Monoclinic Bi8Te3SeS2 from first principles

Bi8Te3SeS2 was derived from Bi4Se2S (R-3m; itself a constructed crystal) by replacing 75% of the Se by Te in an ordered pattern.

The geometry is from r2SCAN+D3(BJ) (VASP, 450 eV cutoff) under symmetry constraints.

Computing times, on virtual CPUs of a shared Intel Xeon server
Method | k-points | One run
r2SCAN+D3(BJ) (VASP) | 8×5×3 | 4.6 min on 16 CPUs
HSE06+D3(BJ) (VASP) | 5×3×2 | 28 min on 16 CPUs
One run is the wall time to compute the 14-atom cell from scratch, at fixed geometry with those k-points, plus any analysis of its bands, orbitals and charges, which differs between methods.

The formation energy's elemental references include the S8 molecule.

The crystal is monoclinic (Pm). Its primitive cell in POSCAR format:
Bi8Te3SeS2
1.0
-2.1574 -3.7367 0
-6.4564 3.7276 0.0124
2.1706 -1.2532 -13.9584
S Te Se Bi
2 3 1 8
Direct
0 0.9982 0.0022
0.5 0.5056 0.0061
0.5 0.0874 0.7582
0 0.5829 0.756
0 0.4159 0.2487
0.5 0.9139 0.233
0 0.8546 0.5603
0.5 0.3482 0.5516
0 0.1361 0.4316
0.5 0.6515 0.4368
0 0.7158 0.1247
0.5 0.2022 0.125
0 0.2956 0.8838
0.5 0.7921 0.8819

Property | r2SCAN+D3(BJ)
Formation energy (eV/atom) | −0.262
Volume per atom (Å³) | 32.06

It has no band gap in r2SCAN+D3(BJ). The tight-binding model GFN1-xTB disagrees on the volume per atom, giving 28.37 Å³.